Relaxed point defects in AgSiCuZnTe4 (I-4)

Each is one defect in a periodic cell, named by the atoms that it adds and removes. Nearby atoms may have rearranged, and its site needn't be the most stable one. Unless it was free, the lattice is the bulk crystal's, which may come from another functional.

One Cu vacancy (Ag8Cu7Si8Te32Zn8), relaxed in r2SCAN:
63
Lattice="-12.3711 0 0 0 -12.3711 0 18.5567 18.5567 11.7769" pbc="T T T"
Si -9.264 -9.315 0.024
Si -3.107 -9.242 0.024
Ag -6.187 -6.166 0.005
Si -9.298 -3.098 0
Si -3.073 -3.088 0
Ag -6.184 -0.019 0.005
Ag -0.063 -6.273 0.069
Ag 0.063 0.087 0.069
Te -7.783 -7.855 1.52
Te -4.559 -4.5 1.521
Te 1.603 -4.533 1.511
Te -7.812 -1.686 1.521
Te -1.603 -1.653 1.511
Te -4.588 1.67 1.52
Te -1.599 -7.991 1.604
Te 1.599 1.805 1.604
Zn -3.052 -6.215 2.893
Cu -6.186 -3.093 2.944
Cu 0 -3.093 2.93
Zn 3.052 0.03 2.893
Zn 3.063 -6.226 2.996
Zn -3.063 0.041 2.996
Cu -6.186 3.093 2.959
Te -1.288 1.494 4.284
Te 1.288 4.692 4.284
Te -1.423 -4.69 4.369
Te 4.779 -4.719 4.367
Te -4.779 -1.467 4.367
Te 1.423 -1.496 4.369
Te 4.746 1.49 4.378
Te -4.746 4.696 4.378
Ag -3.005 3.03 5.819
Ag 3.005 3.155 5.819
Ag 3.112 -3.091 5.883
Ag 9.259 -3.095 5.883
Si -0.037 -0.015 5.864
Si 6.181 0.02 5.888
Si 0.037 6.2 5.864
Si 6.191 6.166 5.888
Te 1.472 1.403 7.378
Te 7.69 1.43 7.391
Te 4.681 4.755 7.391
Te 10.899 4.782 7.378
Te 1.496 7.613 7.412
Te 7.658 7.593 7.415
Te 10.875 10.944 7.412
Te 4.713 10.964 7.415
Zn 6.186 3.093 8.833
Zn 12.371 3.093 8.802
Cu 3.105 6.193 8.84
Cu 9.286 6.174 8.825
Zn 12.371 9.278 8.833
Cu 3.085 12.383 8.825
Cu 9.266 12.364 8.84
Zn 6.186 9.278 8.863
Te 7.848 4.597 10.275
Te 14.057 4.566 10.25
Te 4.496 7.807 10.287
Te 10.705 7.782 10.253
Te 7.875 10.75 10.287
Te 14.037 10.775 10.253
Te 4.523 13.96 10.275
Te 10.686 13.991 10.25
